Relaxed structures from a DFT study of an adlayer of CH on Si-terminated hexagonal MoSi2(10-11)

They can include metastable forms and reference structures, such as a clean host or a free molecule. Learned potentials proposed many of the starting structures, and made any amorphous part.

A slab (CHMo18Si42), relaxed in rev-vdW-DF2 with the first 27 atoms held:
62
Lattice="10.3614 0 0 -1.1248 10.3002 0 0 0 22.5" pbc="T T F"
Si 4.466 0.665 6
Si 9.451 2.389 6.018
Si 7.545 4.098 6
Si 2.169 5.822 6.018
Si 0.262 7.532 6
Si 5.248 9.255 6.018
Si 1.502 1.751 6.596
Si 4.58 5.184 6.596
Si 7.659 8.617 6.596
Si 7.383 1.099 7.139
Mo 5.476 2.832 7.148
Si 0.1 4.532 7.139
Mo 8.555 6.265 7.148
Si 3.179 7.965 7.139
Mo 1.273 9.699 7.148
Mo 9.818 0.487 7.717
Mo 2.536 3.92 7.717
Mo 5.614 7.354 7.717
Si 3.408 1.566 8.296
Mo 8.417 3.292 8.287
Si 6.487 4.999 8.296
Mo 1.134 6.726 8.287
Si -0.796 8.433 8.296
Mo 4.213 10.159 8.287
Si 0.491 2.657 8.839
Si 3.57 6.09 8.839
Si 6.649 9.524 8.839
Si 1.39 0.371 9.38
Si 6.366 2.104 9.432
Si 4.484 3.798 9.36
Si 9.434 5.539 9.427
Si 7.552 7.232 9.377
Si 2.152 8.981 9.437
Si 1.475 4.903 10.043
Si 8.762 1.467 10.064
Si 4.551 8.347 10.079
Mo 2.34 2.57 10.481
Mo 5.423 5.996 10.494
Mo 8.505 9.412 10.476
Si 4.269 0.846 10.604
Si 7.358 4.279 10.596
Si 0.085 7.687 10.63
Mo 2.529 7.035 11.133
Mo 6.697 0.196 11.161
Mo 9.794 3.592 11.165
Mo 5.255 3.055 11.622
Mo 8.358 6.492 11.62
Mo 1.052 9.94 11.639
Si 0.266 1.236 11.803
Si 3.414 4.701 11.765
Si 6.523 8.181 11.784
Si 7.663 2.402 12.226
Si 0.343 5.746 12.24
Si 3.447 9.282 12.244
Si 8.751 0.022 12.848
Si 3.197 1.812 12.845
Si 1.393 3.448 12.834
Si 6.322 5.146 12.842
Si 4.71 6.994 12.839
Si 9.367 8.616 12.84
C 2.062 5.389 13.011
H 2.352 5.7 14.021

A slab (CHMo18Si42), relaxed in rev-vdW-DF2 with the first 27 atoms held:
62
Lattice="10.3614 0 0 -1.1248 10.3002 0 0 0 22.5" pbc="T T F"
Si 4.466 0.665 6
Si 9.451 2.389 6.018
Si 7.545 4.098 6
Si 2.169 5.822 6.018
Si 0.262 7.532 6
Si 5.248 9.255 6.018
Si 1.502 1.751 6.596
Si 4.58 5.184 6.596
Si 7.659 8.617 6.596
Si 7.383 1.099 7.139
Mo 5.476 2.832 7.148
Si 0.1 4.532 7.139
Mo 8.555 6.265 7.148
Si 3.179 7.965 7.139
Mo 1.273 9.699 7.148
Mo 9.818 0.487 7.717
Mo 2.536 3.92 7.717
Mo 5.614 7.354 7.717
Si 3.408 1.566 8.296
Mo 8.417 3.292 8.287
Si 6.487 4.999 8.296
Mo 1.134 6.726 8.287
Si -0.796 8.433 8.296
Mo 4.213 10.159 8.287
Si 0.491 2.657 8.839
Si 3.57 6.09 8.839
Si 6.649 9.524 8.839
Si 7.533 7.238 9.35
Si 1.387 0.375 9.377
Si 6.366 2.092 9.432
Si 4.471 3.806 9.366
Si 9.436 5.54 9.43
Si 2.161 8.981 9.424
Si 8.778 1.466 10.093
Si 1.482 4.915 10.065
Si 4.573 8.355 10.083
Mo 2.331 2.565 10.485
Mo 5.431 5.991 10.475
Mo 8.512 9.395 10.506
Si 4.286 0.849 10.594
Si 7.343 4.269 10.572
Si 0.071 7.67 10.572
Mo 2.512 7.08 11.141
Mo 6.725 0.197 11.205
Mo 9.771 3.637 11.167
Mo 5.247 3.065 11.605
Mo 8.296 6.46 11.608
Mo 1.068 9.932 11.598
Si 6.455 8.13 11.842
Si 0.299 1.287 11.864
Si 3.375 4.721 11.852
Si 7.665 2.453 12.231
Si 3.46 9.271 12.225
Si 0.387 5.884 12.357
Si 3.216 1.75 12.826
Si 1.473 3.478 12.85
Si 6.263 5.172 12.848
Si 4.536 6.869 12.82
Si 7.702 10.242 12.847
Si -0.784 8.699 12.949
C 9.55 6.869 13.396
H 9.185 6.553 14.379

A slab (C4H4Mo18Si42), relaxed in rev-vdW-DF2 with the first 27 atoms held:
68
Lattice="10.3614 0 0 -1.1248 10.3002 0 0 0 22.5" pbc="T T F"
Si 4.466 0.665 6
Si 9.451 2.389 6.018
Si 7.545 4.098 6
Si 2.169 5.822 6.018
Si 0.262 7.532 6
Si 5.248 9.255 6.018
Si 1.502 1.751 6.596
Si 4.58 5.184 6.596
Si 7.659 8.617 6.596
Si 7.383 1.099 7.139
Mo 5.476 2.832 7.148
Si 0.1 4.532 7.139
Mo 8.555 6.265 7.148
Si 3.179 7.965 7.139
Mo 1.273 9.699 7.148
Mo 9.818 0.487 7.717
Mo 2.536 3.92 7.717
Mo 5.614 7.354 7.717
Si 3.408 1.566 8.296
Mo 8.417 3.292 8.287
Si 6.487 4.999 8.296
Mo 1.134 6.726 8.287
Si -0.796 8.433 8.296
Mo 4.213 10.159 8.287
Si 0.491 2.657 8.839
Si 3.57 6.09 8.839
Si 6.649 9.524 8.839
Si 7.546 7.218 9.345
Si 1.407 0.356 9.353
Si 6.36 2.116 9.435
Si 4.47 3.795 9.381
Si 2.151 8.98 9.417
Si 9.432 5.538 9.473
Si 8.763 1.461 10.034
Si 4.555 8.327 10.016
Si 1.442 4.901 10.067
Mo 2.35 2.549 10.507
Mo 5.422 5.987 10.486
Mo 8.517 9.421 10.511
Si 4.308 0.836 10.601
Si 0.045 7.66 10.575
Si 7.389 4.283 10.65
Mo 6.754 0.132 11.133
Mo 2.49 7.062 11.128
Mo 9.812 3.55 11.172
Mo 5.283 3.083 11.64
Mo 8.293 6.535 11.649
Mo 1.078 9.953 11.603
Si 0.366 1.273 11.722
Si 3.391 4.733 11.716
Si 6.421 8.089 11.752
Si 7.613 2.325 12.241
Si 3.404 9.198 12.211
Si 0.535 6.305 12.675
Si 8.736 0.068 12.81
Si 3.324 1.643 12.891
Si 1.837 3.47 12.931
Si 6.243 5.289 12.874
Si 4.397 6.866 12.858
C 9.357 1.943 12.971
C 0.284 4.503 13.046
C 5.085 8.8 13.018
Si -0.836 8.958 12.971
C 9.463 7.177 13.46
H 9.666 2.263 13.971
H -0.315 4.36 13.956
H 5.378 9.099 14.03
H 9.057 6.858 14.426

A slab (C4H4Mo18Si42), relaxed in rev-vdW-DF2 with the first 27 atoms held:
68
Lattice="10.3614 0 0 -1.1248 10.3002 0 0 0 22.5" pbc="T T F"
Si 4.466 0.665 6
Si 9.451 2.389 6.018
Si 7.545 4.098 6
Si 2.169 5.822 6.018
Si 0.262 7.532 6
Si 5.248 9.255 6.018
Si 1.502 1.751 6.596
Si 4.58 5.184 6.596
Si 7.659 8.617 6.596
Si 7.383 1.099 7.139
Mo 5.476 2.832 7.148
Si 0.1 4.532 7.139
Mo 8.555 6.265 7.148
Si 3.179 7.965 7.139
Mo 1.273 9.699 7.148
Mo 9.818 0.487 7.717
Mo 2.536 3.92 7.717
Mo 5.614 7.354 7.717
Si 3.408 1.566 8.296
Mo 8.417 3.292 8.287
Si 6.487 4.999 8.296
Mo 1.134 6.726 8.287
Si -0.796 8.433 8.296
Mo 4.213 10.159 8.287
Si 0.491 2.657 8.839
Si 3.57 6.09 8.839
Si 6.649 9.524 8.839
Si 1.41 0.361 9.338
Si 4.454 3.801 9.342
Si 6.357 2.114 9.435
Si 7.532 7.234 9.353
Si 2.165 8.964 9.42
Si 9.431 5.542 9.47
Si 8.767 1.47 10.051
Si 1.452 4.928 10.098
Si 4.581 8.33 10.063
Mo 2.346 2.556 10.502
Mo 5.434 5.958 10.512
Mo 8.511 9.416 10.5
Si 4.297 0.859 10.555
Si 7.385 4.246 10.602
Si 0.068 7.659 10.571
Mo 6.733 0.188 11.176
Mo 9.816 3.557 11.179
Mo 2.506 7.096 11.181
Mo 5.207 3.052 11.597
Mo 8.302 6.572 11.626
Mo 1.068 9.94 11.581
Si 0.364 1.255 11.742
Si 3.426 4.787 11.808
Si 6.377 8.118 11.834
Si 3.488 9.341 12.208
Si 7.663 2.435 12.401
Si 0.543 6.31 12.691
Si 8.642 0.041 12.851
Si 3.302 1.625 12.873
Si 1.817 3.451 12.913
Si 4.599 6.809 12.886
Si -0.914 8.95 12.924
C 9.425 1.883 12.995
Si 6.495 5.288 12.973
C 0.283 4.505 13.052
C 6.505 3.465 13.416
C 9.462 7.176 13.46
H 9.747 2.202 13.994
H -0.314 4.364 13.965
H 6.083 3.14 14.374
H 9.081 6.888 14.445

A slab (C4H4Mo18Si42), relaxed in rev-vdW-DF2 with the first 27 atoms held:
68
Lattice="10.3614 0 0 -1.1248 10.3002 0 0 0 22.5" pbc="T T F"
Si 4.466 0.665 6
Si 9.451 2.389 6.018
Si 7.545 4.098 6
Si 2.169 5.822 6.018
Si 0.262 7.532 6
Si 5.248 9.255 6.018
Si 1.502 1.751 6.596
Si 4.58 5.184 6.596
Si 7.659 8.617 6.596
Si 7.383 1.099 7.139
Mo 5.476 2.832 7.148
Si 0.1 4.532 7.139
Mo 8.555 6.265 7.148
Si 3.179 7.965 7.139
Mo 1.273 9.699 7.148
Mo 9.818 0.487 7.717
Mo 2.536 3.92 7.717
Mo 5.614 7.354 7.717
Si 3.408 1.566 8.296
Mo 8.417 3.292 8.287
Si 6.487 4.999 8.296
Mo 1.134 6.726 8.287
Si -0.796 8.433 8.296
Mo 4.213 10.159 8.287
Si 0.491 2.657 8.839
Si 3.57 6.09 8.839
Si 6.649 9.524 8.839
Si 4.457 3.787 9.348
Si 7.559 7.234 9.338
Si 1.392 0.368 9.376
Si 9.437 5.538 9.431
Si 2.163 8.979 9.416
Si 6.368 2.108 9.474
Si 4.574 8.33 10.034
Si 8.745 1.505 10.105
Si 1.456 4.902 10.094
Mo 2.358 2.539 10.514
Mo 5.416 5.968 10.508
Si 0.071 7.72 10.535
Mo 8.5 9.445 10.506
Si 4.324 0.837 10.607
Si 7.348 4.233 10.581
Mo 2.521 7.034 11.131
Mo 6.75 0.123 11.191
Mo 9.767 3.66 11.188
Mo 5.224 3.11 11.639
Mo 8.321 6.538 11.557
Mo 1.084 9.903 11.599
Si 6.487 8.127 11.747
Si 0.38 1.332 11.792
Si 3.364 4.72 11.758
Si 3.425 9.171 12.206
Si 0.357 5.94 12.284
Si 7.818 2.83 12.68
Si -0.865 8.482 12.849
Si 9.147 0.037 12.925
Si 3.357 1.584 12.901
Si 6.424 5.506 12.944
Si 4.431 6.853 12.857
Si 1.794 3.319 12.981
C 5.119 8.751 12.995
C 7.574 1.033 13.08
C 0.321 4.372 13.254
C 6.402 3.72 13.457
H 6.975 0.881 13.988
H 5.417 9.085 13.995
H -0.23 4.326 14.199
H 5.966 3.411 14.414

A slab (C4H4Mo18Si42), relaxed in rev-vdW-DF2 with the first 27 atoms held:
68
Lattice="10.3614 0 0 -1.1248 10.3002 0 0 0 22.5" pbc="T T F"
Si 4.466 0.665 6
Si 9.451 2.389 6.018
Si 7.545 4.098 6
Si 2.169 5.822 6.018
Si 0.262 7.532 6
Si 5.248 9.255 6.018
Si 1.502 1.751 6.596
Si 4.58 5.184 6.596
Si 7.659 8.617 6.596
Si 7.383 1.099 7.139
Mo 5.476 2.832 7.148
Si 0.1 4.532 7.139
Mo 8.555 6.265 7.148
Si 3.179 7.965 7.139
Mo 1.273 9.699 7.148
Mo 9.818 0.487 7.717
Mo 2.536 3.92 7.717
Mo 5.614 7.354 7.717
Si 3.408 1.566 8.296
Mo 8.417 3.292 8.287
Si 6.487 4.999 8.296
Mo 1.134 6.726 8.287
Si -0.796 8.433 8.296
Mo 4.213 10.159 8.287
Si 0.491 2.657 8.839
Si 3.57 6.09 8.839
Si 6.649 9.524 8.839
Si 1.388 0.37 9.335
Si 4.454 3.805 9.338
Si 7.536 7.234 9.346
Si 6.358 2.116 9.418
Si 2.151 8.962 9.43
Si 9.44 5.537 9.459
Si 8.778 1.474 10.058
Si 1.481 4.916 10.081
Si 4.575 8.334 10.067
Mo 2.355 2.535 10.52
Mo 5.435 5.964 10.519
Mo 8.527 9.404 10.506
Si 4.282 0.804 10.569
Si 7.396 4.258 10.582
Si 0.071 7.647 10.575
Mo 6.735 0.215 11.123
Mo 9.831 3.576 11.143
Mo 2.514 7.069 11.181
Mo 5.226 3.041 11.575
Mo 8.294 6.558 11.615
Mo 1.022 9.913 11.58
Si 0.305 1.249 11.832
Si 3.399 4.745 11.837
Si 6.392 8.141 11.874
Si 7.658 2.477 12.339
Si 3.464 9.337 12.352
Si 0.539 6.247 12.692
Si 8.669 0.015 12.806
Si 1.679 3.293 12.871
Si 4.579 6.83 12.881
Si 3.53 1.79 13.039
Si 6.465 5.278 12.97
Si -0.893 8.901 12.956
C 0.236 4.431 13.08
C 6.482 3.446 13.422
C 2.269 10.281 13.436
C 9.451 7.112 13.463
H -0.376 4.308 13.985
H 6.129 3.111 14.402
H 9.052 6.805 14.435
H 1.895 9.919 14.398

A slab (C6H6Mo18Si42), relaxed in rev-vdW-DF2 with the first 27 atoms held:
72
Lattice="10.3614 0 0 -1.1248 10.3002 0 0 0 22.5" pbc="T T F"
Si 4.466 0.665 6
Si 9.451 2.389 6.018
Si 7.545 4.098 6
Si 2.169 5.822 6.018
Si 0.262 7.532 6
Si 5.248 9.255 6.018
Si 1.502 1.751 6.596
Si 4.58 5.184 6.596
Si 7.659 8.617 6.596
Si 7.383 1.099 7.139
Mo 5.476 2.832 7.148
Si 0.1 4.532 7.139
Mo 8.555 6.265 7.148
Si 3.179 7.965 7.139
Mo 1.273 9.699 7.148
Mo 9.818 0.487 7.717
Mo 2.536 3.92 7.717
Mo 5.614 7.354 7.717
Si 3.408 1.566 8.296
Mo 8.417 3.292 8.287
Si 6.487 4.999 8.296
Mo 1.134 6.726 8.287
Si -0.796 8.433 8.296
Mo 4.213 10.159 8.287
Si 0.491 2.657 8.839
Si 3.57 6.09 8.839
Si 6.649 9.524 8.839
Si 1.398 0.357 9.318
Si 4.465 3.808 9.334
Si 7.538 7.232 9.339
Si 6.348 2.107 9.424
Si 9.432 5.54 9.469
Si 2.159 8.972 9.457
Si 8.764 1.474 10.048
Si 1.447 4.936 10.099
Si 4.522 8.35 10.087
Mo 2.357 2.562 10.527
Mo 5.436 5.985 10.51
Mo 8.523 9.415 10.492
Si 4.272 0.811 10.574
Si 7.386 4.256 10.615
Si 0.08 7.669 10.584
Mo 6.735 0.177 11.168
Mo 9.819 3.556 11.188
Mo 2.496 7.051 11.169
Mo 5.237 3.036 11.561
Mo 8.305 6.566 11.627
Mo 1.025 9.97 11.589
Si 0.342 1.256 11.742
Si 6.436 8.149 11.71
Si 3.411 4.729 11.768
Si 7.646 2.395 12.392
Si 3.614 9.533 12.615
Si 0.532 6.279 12.68
Si 8.64 0.008 12.846
Si 1.773 3.461 12.913
Si 4.746 6.552 12.889
Si -0.892 8.942 12.943
Si 3.513 1.904 13.013
C 9.399 1.865 12.998
C 0.264 4.489 13.106
Si 6.707 5.213 13.089
C 3.461 7.783 13.212
C 3.344 0.132 13.449
C 6.527 3.421 13.459
C 9.492 7.168 13.483
H 9.711 2.187 13.999
H -0.369 4.348 13.992
H 2.895 7.699 14.148
H 6.104 3.069 14.406
H 1.824 10.099 14.414
H 9.101 6.869 14.461

A slab (C6H6Mo18Si42), relaxed in rev-vdW-DF2 with the first 27 atoms held:
72
Lattice="10.3614 0 0 -1.1248 10.3002 0 0 0 22.5" pbc="T T F"
Si 4.466 0.665 6
Si 9.451 2.389 6.018
Si 7.545 4.098 6
Si 2.169 5.822 6.018
Si 0.262 7.532 6
Si 5.248 9.255 6.018
Si 1.502 1.751 6.596
Si 4.58 5.184 6.596
Si 7.659 8.617 6.596
Si 7.383 1.099 7.139
Mo 5.476 2.832 7.148
Si 0.1 4.532 7.139
Mo 8.555 6.265 7.148
Si 3.179 7.965 7.139
Mo 1.273 9.699 7.148
Mo 9.818 0.487 7.717
Mo 2.536 3.92 7.717
Mo 5.614 7.354 7.717
Si 3.408 1.566 8.296
Mo 8.417 3.292 8.287
Si 6.487 4.999 8.296
Mo 1.134 6.726 8.287
Si -0.796 8.433 8.296
Mo 4.213 10.159 8.287
Si 0.491 2.657 8.839
Si 3.57 6.09 8.839
Si 6.649 9.524 8.839
Si 1.391 0.357 9.325
Si 4.475 3.799 9.321
Si 7.525 7.231 9.336
Si 6.343 2.111 9.431
Si 9.416 5.541 9.437
Si 2.155 8.976 9.468
Si 8.752 1.468 10.04
Si 1.465 4.903 10.05
Si 4.524 8.345 10.083
Mo 2.358 2.551 10.505
Mo 5.437 5.984 10.514
Mo 8.512 9.399 10.517
Si 4.274 0.806 10.581
Si 7.36 4.235 10.605
Si 0.11 7.693 10.6
Mo 6.726 0.22 11.163
Mo 9.824 3.595 11.169
Mo 2.531 6.992 11.18
Mo 5.205 3.059 11.578
Mo 8.302 6.511 11.59
Mo 1.028 9.988 11.614
Si 0.29 1.239 11.706
Si 3.443 4.717 11.725
Si 6.441 8.179 11.726
Si 7.653 2.403 12.41
Si 0.357 5.941 12.417
Si 3.633 9.754 12.699
Si 1.426 3.554 12.804
Si 4.913 6.858 12.924
Si 7.545 10.271 12.862
C 9.412 1.889 13.03
Si 3.305 2.076 12.967
Si 6.65 5.221 13.041
C 2.132 5.383 12.979
Si -0.823 8.792 12.954
C 3.399 7.941 13.077
C 9.572 6.979 13.449
C 3.3 0.296 13.479
C 6.518 3.432 13.455
H 9.728 2.162 14.043
H 2.468 5.679 13.98
H 2.777 7.803 13.972
H 6.087 3.086 14.399
H 9.188 6.666 14.426
H 1.772 10.271 14.444

A slab (C6H6Mo18Si42), relaxed in rev-vdW-DF2 with the first 27 atoms held:
72
Lattice="10.3614 0 0 -1.1248 10.3002 0 0 0 22.5" pbc="T T F"
Si 4.466 0.665 6
Si 9.451 2.389 6.018
Si 7.545 4.098 6
Si 2.169 5.822 6.018
Si 0.262 7.532 6
Si 5.248 9.255 6.018
Si 1.502 1.751 6.596
Si 4.58 5.184 6.596
Si 7.659 8.617 6.596
Si 7.383 1.099 7.139
Mo 5.476 2.832 7.148
Si 0.1 4.532 7.139
Mo 8.555 6.265 7.148
Si 3.179 7.965 7.139
Mo 1.273 9.699 7.148
Mo 9.818 0.487 7.717
Mo 2.536 3.92 7.717
Mo 5.614 7.354 7.717
Si 3.408 1.566 8.296
Mo 8.417 3.292 8.287
Si 6.487 4.999 8.296
Mo 1.134 6.726 8.287
Si -0.796 8.433 8.296
Mo 4.213 10.159 8.287
Si 0.491 2.657 8.839
Si 3.57 6.09 8.839
Si 6.649 9.524 8.839
Si 1.412 0.362 9.334
Si 6.345 2.128 9.429
Si 4.422 3.813 9.39
Si 7.553 7.213 9.35
Si 2.156 8.975 9.415
Si 9.458 5.529 9.478
Si 8.762 1.46 10.029
Si 4.557 8.327 10.019
Si 1.511 4.918 10.105
Mo 2.348 2.515 10.454
Mo 8.526 9.416 10.504
Si 4.316 0.85 10.562
Si 7.383 4.242 10.593
Mo 5.423 5.957 10.57
Si 0.056 7.654 10.579
Mo 6.768 0.15 11.141
Mo 2.505 7.094 11.126
Mo 9.823 3.546 11.158
Mo 5.243 3.025 11.585
Mo 1.073 9.96 11.578
Si 0.396 1.271 11.699
Mo 8.285 6.526 11.654
Si 6.445 8.12 11.737
Si 3.369 9.338 12.219
Si 7.686 2.417 12.368
Si 3.816 4.915 12.452
Si 0.559 6.338 12.68
Si 8.766 0.111 12.797
Si 3.259 1.693 12.843
Si 1.888 3.593 12.761
Si 4.363 7.205 12.794
C 9.485 1.941 12.947
C 0.276 4.528 13.002
Si -0.838 8.96 12.964
C 5.098 9.008 12.994
Si 6.502 5.242 13.106
C 6.588 3.409 13.438
C 9.478 7.187 13.477
H 9.802 2.253 13.948
H -0.278 4.348 13.934
C 4.845 5.83 13.89
H 5.402 9.255 14.017
H 6.145 3.057 14.378
H 9.114 6.876 14.462
H 4.61 5.719 14.955

A slab (C6H6Mo18Si42), relaxed in rev-vdW-DF2 with the first 27 atoms held:
72
Lattice="10.3614 0 0 -1.1248 10.3002 0 0 0 22.5" pbc="T T F"
Si 4.466 0.665 6
Si 9.451 2.389 6.018
Si 7.545 4.098 6
Si 2.169 5.822 6.018
Si 0.262 7.532 6
Si 5.248 9.255 6.018
Si 1.502 1.751 6.596
Si 4.58 5.184 6.596
Si 7.659 8.617 6.596
Si 7.383 1.099 7.139
Mo 5.476 2.832 7.148
Si 0.1 4.532 7.139
Mo 8.555 6.265 7.148
Si 3.179 7.965 7.139
Mo 1.273 9.699 7.148
Mo 9.818 0.487 7.717
Mo 2.536 3.92 7.717
Mo 5.614 7.354 7.717
Si 3.408 1.566 8.296
Mo 8.417 3.292 8.287
Si 6.487 4.999 8.296
Mo 1.134 6.726 8.287
Si -0.796 8.433 8.296
Mo 4.213 10.159 8.287
Si 0.491 2.657 8.839
Si 3.57 6.09 8.839
Si 6.649 9.524 8.839
Si 1.382 0.365 9.327
Si 7.562 7.21 9.332
Si 6.349 2.122 9.414
Si 4.423 3.81 9.378
Si 2.142 8.969 9.425
Si 9.471 5.52 9.463
Si 8.782 1.469 10.032
Si 4.554 8.319 10.024
Si 1.545 4.927 10.092
Mo 2.345 2.486 10.5
Mo 8.51 9.399 10.518
Si 4.29 0.804 10.558
Si 7.408 4.253 10.568
Mo 5.43 5.943 10.571
Si 0.064 7.644 10.591
Mo 6.752 0.164 11.132
Mo 9.855 3.577 11.135
Mo 2.517 7.1 11.154
Mo 5.268 3.03 11.566
Mo 8.295 6.503 11.627
Mo 1.02 9.926 11.572
Si 6.496 8.124 11.726
Si 0.372 1.296 11.8
Si 7.683 2.446 12.308
Si 3.77 4.915 12.443
Si 3.438 9.416 12.368
Si 0.547 6.248 12.679
Si 8.864 0.185 12.792
Si 1.861 3.5 12.807
Si 4.386 7.219 12.793
Si -0.843 8.869 12.945
Si 3.522 1.842 12.995
C 0.249 4.415 13.04
C 5.274 8.976 12.968
Si 6.473 5.224 13.081
C 3.408 0.054 13.448
C 6.574 3.384 13.433
C 9.465 7.102 13.482
C 4.829 5.821 13.881
H -0.323 4.262 13.966
H 5.56 9.229 13.997
H 6.214 3.028 14.405
H 1.893 10.012 14.41
H 9.079 6.782 14.455
H 4.601 5.716 14.949

A slab (C8H8Mo18Si42), relaxed in rev-vdW-DF2 with the first 27 atoms held:
76
Lattice="10.3614 0 0 -1.1248 10.3002 0 0 0 22.5" pbc="T T F"
Si 4.466 0.665 6
Si 9.451 2.389 6.018
Si 7.545 4.098 6
Si 2.169 5.822 6.018
Si 0.262 7.532 6
Si 5.248 9.255 6.018
Si 1.502 1.751 6.596
Si 4.58 5.184 6.596
Si 7.659 8.617 6.596
Si 7.383 1.099 7.139
Mo 5.476 2.832 7.148
Si 0.1 4.532 7.139
Mo 8.555 6.265 7.148
Si 3.179 7.965 7.139
Mo 1.273 9.699 7.148
Mo 9.818 0.487 7.717
Mo 2.536 3.92 7.717
Mo 5.614 7.354 7.717
Si 3.408 1.566 8.296
Mo 8.417 3.292 8.287
Si 6.487 4.999 8.296
Mo 1.134 6.726 8.287
Si -0.796 8.433 8.296
Mo 4.213 10.159 8.287
Si 0.491 2.657 8.839
Si 3.57 6.09 8.839
Si 6.649 9.524 8.839
Si 1.398 0.357 9.306
Si 6.336 2.095 9.388
Si 4.44 3.838 9.403
Si 9.466 5.564 9.427
Si 7.548 7.212 9.405
Si 2.137 8.962 9.455
Si 8.735 1.436 10.005
Si 1.508 4.878 9.964
Si 4.538 8.321 10.05
Mo 2.389 2.478 10.482
Si 7.311 4.218 10.539
Mo 8.515 9.414 10.527
Si 4.316 0.777 10.557
Mo 5.485 5.998 10.55
Si 0.053 7.706 10.585
Mo 9.735 3.587 11.056
Mo 6.746 0.156 11.168
Mo 2.463 7.093 11.224
Mo 5.228 2.999 11.562
Mo 1.01 10.034 11.598
Si 0.35 1.343 11.671
Mo 8.446 6.42 11.726
Si 6.526 8.076 11.737
Si 7.635 2.435 12.327
Si 1.494 4.454 12.29
Si 3.447 9.423 12.431
C -0.346 4.982 12.719
Si 4.408 7.048 12.73
Si 8.702 0.228 12.804
Si 0.497 6.725 12.784
Si 3.327 1.966 12.908
C 9.457 2.07 12.885
C 5.252 8.859 12.991
Si -0.884 9.209 13.039
Si 4.067 4.47 13.072
Si 6.623 5.285 13.103
C 6.615 3.452 13.447
C 3.465 0.189 13.478
C 9.406 7.486 13.628
C 2.483 3.588 13.685
H 9.688 4.638 13.712
H 9.784 2.414 13.874
C 4.982 5.83 14.014
H 5.55 9.09 14.022
H 6.261 3.103 14.425
H 1.929 10.159 14.438
H 9.039 7.133 14.595
H 2.077 3.739 14.699
H 4.926 5.961 15.103

A slab (C8H8Mo18Si42), relaxed in rev-vdW-DF2 with the first 27 atoms held:
76
Lattice="10.3614 0 0 -1.1248 10.3002 0 0 0 22.5" pbc="T T F"
Si 4.466 0.665 6
Si 9.451 2.389 6.018
Si 7.545 4.098 6
Si 2.169 5.822 6.018
Si 0.262 7.532 6
Si 5.248 9.255 6.018
Si 1.502 1.751 6.596
Si 4.58 5.184 6.596
Si 7.659 8.617 6.596
Si 7.383 1.099 7.139
Mo 5.476 2.832 7.148
Si 0.1 4.532 7.139
Mo 8.555 6.265 7.148
Si 3.179 7.965 7.139
Mo 1.273 9.699 7.148
Mo 9.818 0.487 7.717
Mo 2.536 3.92 7.717
Mo 5.614 7.354 7.717
Si 3.408 1.566 8.296
Mo 8.417 3.292 8.287
Si 6.487 4.999 8.296
Mo 1.134 6.726 8.287
Si -0.796 8.433 8.296
Mo 4.213 10.159 8.287
Si 0.491 2.657 8.839
Si 3.57 6.09 8.839
Si 6.649 9.524 8.839
Si 1.401 0.353 9.306
Si 6.327 2.136 9.42
Si 4.421 3.825 9.382
Si 9.433 5.555 9.418
Si 7.506 7.253 9.389
Si 2.17 8.954 9.437
Si 8.74 1.453 10.002
Si 1.537 4.879 10.056
Si 4.597 8.322 10.051
Mo 2.375 2.488 10.472
Si 7.363 4.247 10.543
Mo 5.443 5.938 10.531
Mo 8.54 9.412 10.546
Si 4.293 0.807 10.566
Si 0.078 7.665 10.568
Mo 6.743 0.196 11.149
Mo 9.822 3.597 11.121
Mo 2.52 7.017 11.147
Mo 5.201 3.071 11.586
Mo 8.274 6.483 11.592
Mo 1.009 9.908 11.583
Si 0.387 1.288 11.669
Si 7.668 2.538 12.346
Si 0.384 5.838 12.308
Si 3.408 9.439 12.376
Si 7.048 8.373 12.532
Si 1.612 3.591 12.647
Si 3.976 4.965 12.56
Si 4.645 7.304 12.596
Si 8.762 0.402 12.723
C 9.542 2.161 12.937
Si 3.391 1.952 12.962
C 2.177 5.438 12.989
C 5.264 9.086 12.973
Si 6.59 5.314 13.076
Si -0.658 8.666 13.087
C 3.388 0.139 13.448
C 6.584 3.491 13.447
C -0.661 6.845 13.433
C 4.978 5.989 13.848
C 8.072 9.345 13.871
H 9.831 2.372 13.973
H 2.203 5.772 14.038
H 5.331 9.371 14.034
H 6.179 3.146 14.404
H 9.296 6.491 14.388
H 1.909 10.111 14.43
H 4.764 5.98 14.926
H 7.854 9.271 14.945
